Relaxed structures: Fm-3m ScSb(100) on P-3m1 Ag2F(10-10)

2 cells of ScSb(100) on 2 of Ag2F(10-10), with [010] along [0001]; the film is strained by +1.2% and −2.7% in the plane and +0.5% along its normal. The learned potential PET-MAD placed the film on the substrate, for up to three pairs of terminations. DFT then relaxed up to 6 Å on each side of the interface, with the rest of the substrate held and the rest of the film rigid, and the same atoms of each slab alone.

The interface (20 Ag, 10 F, 8 Sb and 8 Sc atoms), relaxed in r2SCAN+rVV10:
46
Lattice="0 5.714 0 -5.9396 0 0 0 0 36" pbc="T T F"
F -2.97 5.045 6.562
F 0 5.045 6.562
Ag -4.457 1.105 6.731
Ag -1.488 1.105 6.731
Ag -4.462 3.644 7.741
Ag -1.492 3.644 7.741
Ag -2.973 1.667 9.031
Ag -0.003 1.667 9.031
F -4.451 5.503 9.5
F -1.481 5.503 9.5
Ag -2.972 3.97 10.583
Ag -0.002 3.97 10.583
Ag -4.455 1.753 11.468
Ag -1.485 1.753 11.468
F -2.97 0 12.325
F 0 0 12.325
Ag -4.46 3.971 13.172
Ag -1.477 3.971 13.172
Ag -2.969 1.785 14.034
Ag -5.938 1.768 14.052
F -4.395 0.04 14.918
F -1.538 0.04 14.917
Ag -5.936 4.009 15.74
Ag -2.966 4 15.761
Ag -4.416 1.82 16.633
Ag -1.517 1.818 16.63
F -5.936 0.234 17.267
Ag -4.52 4.019 18.239
Ag -1.404 4.016 18.238
F -2.961 0.371 18.368
Sc -2.959 0.159 20.337
Sb -5.929 0.054 20.375
Sb -2.959 2.991 20.407
Sc -5.929 2.899 20.614
Sc -5.926 0.052 23.365
Sb -2.957 0.126 23.413
Sc -2.959 2.982 23.388
Sb -5.929 2.912 23.457
Sb -5.928 0.088 26.3
Sb -2.958 2.945 26.3
Sc -2.957 0.087 26.396
Sc -5.927 2.944 26.396
Sc -5.929 0.093 29.133
Sc -2.959 2.95 29.133
Sb -2.957 0.091 29.451
Sb -5.927 2.948 29.451

The strained slab of Fm-3m ScSb(100) alone (8 Sb and 8 Sc atoms), relaxed in r2SCAN+rVV10:
16
Lattice="0 5.714 0 -5.9396 0 0 0 0 22.4" pbc="T T F"
Sb -5.924 0.078 6.658
Sb -2.954 2.935 6.658
Sc -2.955 0.078 6.941
Sc -5.925 2.935 6.941
Sc -5.925 0.074 9.666
Sc -2.955 2.931 9.666
Sb -2.955 0.074 9.792
Sb -5.925 2.931 9.792
Sb -5.926 0.069 12.628
Sb -2.956 2.926 12.628
Sc -2.955 0.068 12.723
Sc -5.925 2.925 12.723
Sc -5.926 0.073 15.461
Sc -2.957 2.93 15.461
Sb -2.954 0.071 15.778
Sb -5.924 2.928 15.778
